Relaxed surfaces of Zr4PdGa (I422)

Miller indices refer to the conventional cell with roughly a = 6.8 Å, c = 5.3 Å. A slab's termination, or an adsorbate's site, needn't be the most stable one. Unless it was free, the lattice is the bulk crystal's, which may come from another functional.

A (001) slab (3 Ga, 3 Pd and 12 Zr atoms), relaxed in RPBE with the first 6 atoms held:
18
Lattice="6.8423 0 0 0 6.8423 0 0 0 21.676" pbc="T T F"
Zr 2.359 1.062 10.17
Zr 5.78 2.359 10.17
Zr 1.062 4.483 10.17
Zr 4.483 5.78 10.17
Ga 0 0 11.506
Pd 3.421 3.421 11.506
Zr 4.479 1.052 7.743
Zr 1.052 2.363 7.743
Zr 5.79 4.479 7.743
Zr 2.363 5.79 7.743
Pd 0 0 8.676
Ga 3.421 3.421 8.817
Zr 4.568 1.082 12.793
Zr 1.082 2.274 12.793
Zr 5.761 4.568 12.793
Zr 2.274 5.761 12.793
Pd 0 0 14.2
Ga 3.421 3.421 14.214

A (001) slab (3 Ga, 3 Pd and 12 Zr atoms), relaxed in RPBE with the first 10 atoms held:
18
Lattice="6.8423 0 0 0 6.8423 0 0 0 21.676" pbc="T T F"
Zr 4.479 1.052 6.493
Zr 1.052 2.363 6.493
Zr 5.79 4.479 6.493
Zr 2.363 5.79 6.493
Pd 0 0 7.426
Ga 3.421 3.421 7.567
Zr 2.359 1.062 8.92
Zr 5.78 2.359 8.92
Zr 1.062 4.483 8.92
Zr 4.483 5.78 8.92
Ga 0 0 10.158
Pd 3.421 3.421 10.325
Zr 4.593 1.058 11.532
Zr 1.058 2.25 11.532
Zr 5.785 4.593 11.532
Zr 2.25 5.785 11.532
Pd 0 0 12.942
Ga 3.421 3.421 12.973

A (001) slab with CO added as an adsorbate (1 C, 3 Ga, 1 O, 3 Pd and 12 Zr atoms), relaxed in RPBE with the first 8 atoms held:
20
Lattice="6.8423 0 0 0 6.8423 0 0 0 21.676" pbc="T T F"
Pd 0 0 6.226
Ga 3.421 3.421 6.212
Zr 4.568 1.082 7.633
Zr 1.082 2.274 7.633
Zr 5.761 4.568 7.633
Zr 2.274 5.761 7.633
Ga 0 0 8.92
Pd 3.421 3.421 8.92
Zr 2.406 1.019 10.203
Zr 5.792 2.394 10.214
Zr 1.091 4.481 10.215
Zr 4.451 5.806 10.275
Ga 3.439 3.445 11.594
Pd 6.828 0.025 11.691
Zr 5.896 4.482 12.601
Zr 4.552 1.158 12.853
Zr 1.292 2.171 12.884
Zr 2.319 5.785 12.863
C 2.563 0.944 13.99
O 3.493 0.009 14.387

A (001) slab with CO added as an adsorbate (1 C, 3 Ga, 1 O, 3 Pd and 12 Zr atoms), relaxed in RPBE with the first 8 atoms held:
20
Lattice="6.8423 0 0 0 6.8423 0 0 0 21.676" pbc="T T F"
Pd 0 0 6.226
Ga 3.421 3.421 6.212
Zr 4.568 1.082 7.633
Zr 1.082 2.274 7.633
Zr 5.761 4.568 7.633
Zr 2.274 5.761 7.633
Ga 0 0 8.92
Pd 3.421 3.421 8.92
Zr 2.333 1.003 10.265
Zr 5.83 2.335 10.301
Zr 1.015 4.502 10.313
Zr 4.505 5.852 10.269
Ga 3.447 3.417 11.393
Pd 6.824 6.831 11.945
Zr 1.301 2.417 12.835
Zr 4.35 1.262 12.942
Zr 2.426 5.575 12.856
Zr 5.405 4.482 13.019
C 3.259 3.429 13.58
O 4.494 2.99 14.249

A (001) slab (3 Ga, 3 Pd and 12 Zr atoms), relaxed in RPBE with the first 8 atoms held:
18
Lattice="6.8423 0 0 0 6.8423 0 0 0 21.676" pbc="T T F"
Pd 0 0 6.226
Ga 3.421 3.421 6.212
Zr 4.568 1.082 7.633
Zr 1.082 2.274 7.633
Zr 5.761 4.568 7.633
Zr 2.274 5.761 7.633
Ga 0 0 8.92
Pd 3.421 3.421 8.92
Zr 2.36 1.076 10.255
Zr 5.768 2.362 10.255
Zr 1.076 4.483 10.255
Zr 4.481 5.767 10.255
Ga 3.421 3.422 11.622
Pd 6.841 0.002 11.74
Zr 4.475 1.047 12.68
Zr 1.047 2.365 12.679
Zr 5.797 4.48 12.683
Zr 2.362 5.797 12.68
